Crystal record: Ba2Pb2As2O (I4/mmm)

This crystal was derived from Ba2Ca2As2O (I4/mmm; itself a constructed crystal) by replacing Ca by Pb.

Method
We optimised the atoms and lattice with plane-wave r2SCAN in VASP, keeping the symmetry. For comparison we relaxed it with PBEsol (VASP) and the machine-learned potential MACE-MPA-0.

Computing times, on virtual CPUs of a shared Intel Xeon server
Method | k-points | One run
r2SCAN (VASP) | 9×9×9 | not given
r2SCAN (GPAW) | 9×9×9 | 27 min on 8 CPUs
PBEsol (VASP) | 9×9×9 | not given
r2SCAN+rVV10 (VASP) | 9×9×9 | not given
MS-PBEl (VASP) | 9×9×9 | not given
HSE06 (VASP) | 8×8×8 | not given
MACE-MPA-0 | n/a | under 1 s on 1 CPU
One run is the wall time to compute the 7-atom cell from scratch, at fixed geometry with those k-points, plus any analysis of its bands, orbitals and charges, which differs between methods. HSE06 (VASP) takes its exact exchange from every second k-point along each axis.

A machine-learned potential finds that this structure, once disturbed, distorts and gains at least 53 meV per atom. The density of states is a broadened average over interpolated bands, and can be 20% or more from the value at the Fermi level itself.

Structure
The crystal is tetragonal (I4/mmm). Its primitive cell in POSCAR format:
Ba2Pb2As2O
1.0
0 -4.9544 0
-4.9544 0 0
2.4772 -2.4772 -8.3617
O Pb As Ba
1 2 2 2
Direct
0 0 0
0.5 0 0
0 0.5 0
0.3676 0.6324 0.2649
0.6324 0.3676 0.7351
0.1638 0.8362 0.6725
0.8362 0.1638 0.3275

Stability
At 0 K, MACE-MPA-0 finds it unstable, with imaginary vibration at the zone centre (down to 66i cm⁻¹).

Properties
Property | Method and value
Formation energy (eV/atom) | r2SCAN gives −1.097, PBEsol gives −0.952, MACE-MPA-0 gives −0.952
Volume per atom (Å³) | r2SCAN gives 29.32, PBEsol gives 28.28, MACE-MPA-0 gives 29.75
Bulk modulus (GPa) | MACE-MPA-0 gives 39
Density of states at E_F (states/eV per atom) | r2SCAN gives 0.11, PBEsol gives 0.16

It has no band gap in r2SCAN.